Relaxed point defects in Zr4S5Se3 (R3m)

Each is one defect in a periodic cell, named by the atoms that it adds and removes. Nearby atoms may have rearranged, and its site needn't be the most stable one. Unless it was free, the lattice is the bulk crystal's, which may come from another functional.

One interstitial Ag atom (AgS20Se12Zr16), relaxed in r2SCAN+rVV10 with the lattice free:
49
Lattice="7.4554 4.3044 -6.1339 0 8.6088 6.1339 7.4554 -4.3044 6.1339" pbc="T T T"
S 5.539 3.179 -2.37
S 9.377 3.179 -2.37
S 7.458 6.529 -2.349
Zr 3.792 2.113 -0.837
Zr 11.124 2.113 -0.837
Zr 7.458 8.605 -0.822
Se 5.646 1.042 0.738
Se 9.27 1.042 0.738
Se 1.817 1.077 0.695
Se 13.099 1.077 0.695
Se 3.701 4.341 0.695
Se 11.215 4.341 0.695
Se 5.548 7.502 0.707
Se 9.368 7.502 0.707
Se 7.458 10.811 0.707
S 7.458 4.313 0.835
Zr 3.672 -0.027 2.252
Zr 11.244 -0.027 2.252
Zr 5.585 3.286 2.252
Zr 9.331 3.286 2.252
Zr 7.458 6.453 2.28
Zr 5.594 9.681 2.28
Zr 9.322 9.681 2.28
Zr 1.879 3.217 2.356
Zr 13.037 3.217 2.356
S 5.457 -1.159 3.741
S 9.459 -1.159 3.741
S 3.758 2.133 3.668
S 11.159 2.133 3.668
S 7.458 2.306 3.741
S 7.458 8.605 3.671
S 1.8 5.338 3.785
S 13.116 5.338 3.785
S 5.661 5.351 3.763
S 9.255 5.351 3.763
S 3.742 8.675 3.763
S 11.174 8.675 3.763
Ag 7.458 -0.004 4.612
Zr 7.458 4.371 5.297
Se 5.574 3.179 6.829
Se 9.342 3.179 6.829
Se 7.458 6.512 6.872
S 3.72 6.447 6.969
S 11.196 6.447 6.969
S 7.458 -0.004 7.067
Zr 5.545 5.338 8.386
Zr 9.371 5.338 8.386
Zr 7.458 2.163 8.49
S 7.458 4.332 9.802
